Relaxed crystal structures

NaPtIn2 (Fm-3m), relaxed in r2SCAN+rVV10:
{"group": "Fm-3m", "cell": {"a": 6.703}, "sites": [["In", "8c", 0.25, 0.25, 0.25], ["Na", "4a", 0, 0, 0], ["Pt", "4b", 0.5, 0.5, 0.5]]}

PdAuIn2 (Cmcm), relaxed in r2SCAN+rVV10:
{"group": "Cmcm", "cell": {"a": 3.538, "b": 19.185, "c": 4.452}, "sites": [["In", "4c", 0, 0.0533, 0.25], ["In", "4c", 0, 0.8127, 0.25], ["Pd", "4c", 0, 0.4367, 0.25], ["Au", "4c", 0, 0.669, 0.25]]}

RbAuIn2 (Cmcm), relaxed in r2SCAN+rVV10:
{"group": "Cmcm", "cell": {"a": 4.633, "b": 12.686, "c": 8.066}, "sites": [["Rb", "4c", 0, 0.0416, 0.25], ["Au", "4c", 0, 0.7714, 0.25], ["In", "8f", 0, 0.3282, 0.0592]]}

NaIn2Bi (P4/mmm), relaxed in r2SCAN:
{"group": "P4/mmm", "cell": {"a": 4.636, "c": 5.022}, "sites": [["Na", "1a", 0, 0, 0], ["Bi", "1c", 0.5, 0.5, 0], ["In", "2e", 0, 0.5, 0.5]]}

SrIn2Bi (P4/mmm), relaxed in r2SCAN:
{"group": "P4/mmm", "cell": {"a": 4.813, "c": 5.208}, "sites": [["Sr", "1a", 0, 0, 0], ["Bi", "1c", 0.5, 0.5, 0], ["In", "2e", 0, 0.5, 0.5]]}

NaIn2Bi (I4/mmm), relaxed in r2SCAN+rVV10:
{"group": "I4/mmm", "cell": {"a": 4.619, "c": 10.007}, "sites": [["Na", "2a", 0, 0, 0], ["Bi", "2b", 0, 0, 0.5], ["In", "4d", 0, 0.5, 0.25]]}

NaIn2Bi (Pmma), relaxed in r2SCAN+rVV10:
{"group": "Pmma", "cell": {"a": 4.543, "b": 4.706, "c": 10.019}, "sites": [["Na", "2e", 0.25, 0, 0.1292], ["Bi", "2f", 0.25, 0.5, 0.8767], ["In", "2e", 0.25, 0, 0.6181], ["In", "2f", 0.25, 0.5, 0.376]]}

NaIn2Bi (Cmcm), relaxed in r2SCAN+rVV10:
{"group": "Cmcm", "cell": {"a": 6.442, "b": 12.488, "c": 5.457}, "sites": [["Na", "4c", 0, 0.3128, 0.25], ["Bi", "4c", 0, 0.852, 0.25], ["In", "8g", 0.259, 0.0737, 0.25]]}

AuIn2Bi (P-3m1), relaxed in r2SCAN+rVV10:
{"group": "P-3m1", "cell": {"a": 4.528, "c": 11.816}, "sites": [["Au", "2d", "1/3", "2/3", 0.1598], ["In", "2d", "1/3", "2/3", 0.9203], ["In", "2c", 0, 0, 0.2646], ["Bi", "2d", "1/3", "2/3", 0.4149]]}

AuIn2Bi (P-3m1), relaxed in r2SCAN+rVV10:
{"group": "P-3m1", "cell": {"a": 4.565, "c": 23.124}, "sites": [["In", "2d", "1/3", "2/3", 0.9598], ["Au", "2d", "1/3", "2/3", 0.0829], ["In", "2c", 0, 0, 0.1248], ["In", "2d", "1/3", "2/3", 0.2061], ["Au", "2c", 0, 0, 0.2464], ["In", "2d", "1/3", "2/3", 0.7019], ["Bi", "2c", 0, 0, 0.3755], ["Bi", "2d", "1/3", "2/3", 0.4613]]}

AuIn2Bi (P-3m1), relaxed in r2SCAN+rVV10:
{"group": "P-3m1", "cell": {"a": 4.605, "c": 28.34}, "sites": [["Au", "1a", 0, 0, 0], ["In", "2d", "1/3", "2/3", 0.9666], ["In", "2c", 0, 0, 0.0999], ["Au", "2d", "1/3", "2/3", 0.8666], ["In", "2d", "1/3", "2/3", 0.1662], ["In", "2d", "1/3", "2/3", 0.7666], ["Au", "2d", "1/3", "2/3", 0.2651], ["In", "2c", 0, 0, 0.305], ["Bi", "2d", "1/3", "2/3", 0.3702], ["Bi", "2d", "1/3", "2/3", 0.5653], ["Bi", "1b", 0, 0, 0.5]]}

AuIn2Bi (P-3m1), relaxed in r2SCAN+rVV10:
{"group": "P-3m1", "cell": {"a": 4.564, "c": 34.85}, "sites": [["In", "2d", "1/3", "2/3", 0.9731], ["Au", "2d", "1/3", "2/3", 0.0544], ["In", "2c", 0, 0, 0.0826], ["In", "2d", "1/3", "2/3", 0.1362], ["Au", "2c", 0, 0, 0.1636], ["In", "2d", "1/3", "2/3", 0.8083], ["In", "2c", 0, 0, 0.2453], ["Au", "2d", "1/3", "2/3", 0.7279], ["In", "2d", "1/3", "2/3", 0.3095], ["Bi", "2d", "1/3", "2/3", 0.6439], ["Bi", "2c", 0, 0, 0.4198], ["Bi", "2d", "1/3", "2/3", 0.4677]]}

AuIn2Bi (R-3m), relaxed in r2SCAN+rVV10:
{"group": "R-3m", "cell": {"a": 4.547, "c": 106.263}, "sites": [["In", "6c", 0, 0, 0.6755], ["Au", "6c", 0, 0, 0.3512], ["In", "6c", 0, 0, 0.0273], ["In", "6c", 0, 0, 0.3781], ["Au", "6c", 0, 0, 0.0539], ["In", "6c", 0, 0, 0.73], ["In", "6c", 0, 0, 0.0807], ["Au", "6c", 0, 0, 0.7564], ["In", "6c", 0, 0, 0.4355], ["Bi", "6c", 0, 0, 0.784], ["Bi", "6c", 0, 0, 0.4736], ["Bi", "6c", 0, 0, 0.1557]]}

AuIn2Sn (P-3m1), relaxed in PBEsol:
{"group": "P-3m1", "cell": {"a": 4.652, "c": 10.578}, "sites": [["Au", "2d", "1/3", "2/3", 0.1778], ["In", "2d", "1/3", "2/3", 0.9124], ["In", "2c", 0, 0, 0.2717], ["Sn", "2d", "1/3", "2/3", 0.4441]]}

AuIn2Sn (P-3m1), relaxed in PBEsol:
{"group": "P-3m1", "cell": {"a": 4.568, "c": 16.341}, "sites": [["Au", "1a", 0, 0, 0], ["In", "2d", "1/3", "2/3", 0.9396], ["In", "2c", 0, 0, 0.1742], ["Au", "2d", "1/3", "2/3", 0.7665], ["In", "2d", "1/3", "2/3", 0.3014], ["Sn", "2d", "1/3", "2/3", 0.5922], ["Sn", "1b", 0, 0, 0.5]]}

AuIn2Sn (R-3m), relaxed in PBEsol:
{"group": "R-3m", "cell": {"a": 4.636, "c": 32.831}, "sites": [["Au", "6c", 0, 0, 0.7248], ["In", "6c", 0, 0, 0.3613], ["In", "6c", 0, 0, 0.0847], ["Sn", "6c", 0, 0, 0.8123]]}

AuIn2Bi (P-3m1), relaxed in r2SCAN+rVV10:
{"group": "P-3m1", "cell": {"a": 4.587, "c": 45.893}, "sites": [["In", "2d", "1/3", "2/3", 0.9795], ["Au", "2d", "1/3", "2/3", 0.0413], ["In", "2c", 0, 0, 0.0625], ["In", "2d", "1/3", "2/3", 0.1032], ["Au", "2c", 0, 0, 0.1241], ["In", "2d", "1/3", "2/3", 0.8551], ["In", "2c", 0, 0, 0.1862], ["Au", "2d", "1/3", "2/3", 0.794], ["In", "2d", "1/3", "2/3", 0.2317], ["Bi", "2d", "1/3", "2/3", 0.7284], ["Bi", "2c", 0, 0, 0.3123], ["Bi", "2d", "1/3", "2/3", 0.3531], ["Bi", "2d", "1/3", "2/3", 0.6059], ["In", "2c", 0, 0, 0.434], ["Au", "2d", "1/3", "2/3", 0.5405], ["In", "2d", "1/3", "2/3", 0.4791]]}
